Relaxed surfaces of PbGe2SnTe4 (Cm)

Miller indices refer to the conventional cell with roughly a = 7.7 Å, b = 4.3 Å, c = 14.7 Å, beta = 101.2°. A slab's termination, or an adsorbate's site, needn't be the most stable one. Unless it was free, the lattice is the bulk crystal's, which may come from another functional.

A (11-3) slab (8 Ge, 4 Pb, 4 Sn and 16 Te atoms), relaxed in r2SCAN+rVV10 with the first 16 atoms held:
32
Lattice="4.444 0 0 0.0494 17.4402 0 0 0 24.0509" pbc="T T F"
Ge 2.102 6.58 10.317
Pb 2.202 2.217 10.396
Te 0.143 4.557 10.391
Sn 2.18 10.915 10.379
Ge 2.127 15.209 10.381
Te 0.16 13.176 10.456
Te 0.157 8.688 10.552
Te 0.199 17.317 10.627
Ge 4.427 8.746 13.424
Pb 0.083 4.384 13.503
Te 2.468 6.723 13.498
Sn 0.06 13.081 13.486
Ge 4.451 17.375 13.488
Te 2.485 15.343 13.563
Te 2.474 2.043 13.734
Te 2.481 10.855 13.659
Te 2.412 2.398 7.303
Te 2.415 11.036 7.382
Te 2.377 6.53 7.48
Te 2.412 15.151 7.528
Pb 4.387 0.032 7.557
Ge 4.261 4.459 7.614
Sn 4.345 8.763 7.561
Ge 4.283 13.096 7.666
Te 0.219 0.047 16.439
Te 0.253 8.866 16.374
Ge 2.117 10.893 16.404
Ge 2.094 2.08 16.47
Te 0.273 13.002 16.538
Sn 2.215 15.239 16.525
Te 0.279 4.214 16.631
Pb 2.265 6.538 16.551

A (010) slab (10 Ge, 5 Pb, 5 Sn and 20 Te atoms), relaxed in r2SCAN+rVV10:
40
Lattice="7.7562 0 0 -2.8419 14.3058 0 0 0 23.1008" pbc="T T F"
Te 2.46 1.867 7.198
Te 2.319 12.175 7.247
Pb 0.168 0.028 7.274
Te -0.163 5.152 7.285
Sn 2.696 7.195 7.337
Te 4.952 8.885 7.26
Ge 5.442 3.637 7.486
Ge 0.136 10.714 7.484
Ge 1.333 3.511 9.15
Ge 3.779 10.598 9.166
Te 3.8 5.158 9.303
Sn -1.37 7.096 9.318
Te -1.537 12.223 9.261
Pb 1.051 14.302 9.287
Te 6.457 1.826 9.37
Te 1.164 8.884 9.378
Te 2.5 1.839 11.55
Ge 5.486 3.654 11.55
Te -0.148 5.178 11.55
Sn 2.764 7.111 11.55
Te 4.956 8.887 11.55
Ge 0.256 10.676 11.55
Te 2.352 12.228 11.55
Pb -2.577 14.252 11.55
Te 6.457 1.826 13.731
Te 1.164 8.884 13.723
Te 3.8 5.158 13.798
Sn -1.37 7.096 13.783
Te -1.537 12.223 13.84
Pb 1.051 14.302 13.814
Ge 3.779 10.598 13.934
Ge 1.333 3.511 13.951
Ge 5.442 3.637 15.615
Ge 0.136 10.714 15.617
Pb 0.168 0.028 15.827
Te -0.163 5.152 15.816
Sn 2.696 7.195 15.764
Te 4.952 8.885 15.84
Te 2.46 1.867 15.903
Te 2.319 12.175 15.854

A (100) slab (6 Ge, 3 Pb, 3 Sn and 12 Te atoms), relaxed in r2SCAN+rVV10 with the first 8 atoms held:
24
Lattice="4.3404 0 0 0 14.5853 0 0 0 24.5929" pbc="T T F"
Te 0 0.024 11.046
Te 2.17 7.433 11.014
Sn 0 9.423 11.739
Pb 2.17 2.132 11.795
Te 0 4.442 12.891
Te 2.17 11.615 12.895
Ge 2.17 6.194 13.557
Ge 0 13.377 13.579
Te 2.17 13.624 7.221
Te 0 6.497 7.268
Pb 0 0.947 8.071
Sn 2.17 8.298 8.101
Te 2.17 3.57 9.061
Te 0 10.781 9.11
Ge 0 5.243 9.696
Ge 2.17 12.49 9.699
Te 0 8.231 14.72
Te 2.17 0.869 14.807
Sn 2.17 10.241 15.488
Pb 0 2.992 15.562
Te 2.17 5.326 16.704
Te 0 12.437 16.656
Ge 0 7.019 17.182
Ge 2.17 14.119 17.194

A (11-2) slab (6 Ge, 3 Pb, 3 Sn and 12 Te atoms), relaxed in r2SCAN+rVV10 with the first 8 atoms held:
24
Lattice="4.444 0 0 2.1689 15.5866 0 0 0 24.1991" pbc="T T F"
Te 2.277 6.384 10.686
Sn 4.299 8.6 10.961
Te 2.28 10.8 11.488
Ge 4.246 12.807 11.819
Te 2.318 14.824 12.48
Pb 2.202 1.577 12.72
Te 4.588 3.871 13.182
Ge 2.102 5.868 13.513
Te 4.405 4.803 7.262
Sn 2.105 6.733 7.697
Te 4.399 9.338 8.113
Ge 1.92 11.12 8.681
Te 4.44 13.323 9.058
Pb 6.485 15.501 9.431
Te 2.274 2.317 9.668
Ge 4.305 4.206 9.916
Te 4.592 7.915 14.058
Sn 2.059 10.233 14.455
Te 4.514 12.338 14.947
Ge 6.371 14.317 15.2
Te 2.443 0.793 15.925
Pb 4.541 2.957 16.075
Te 2.446 5.526 16.596
Ge 4.62 7.251 16.719
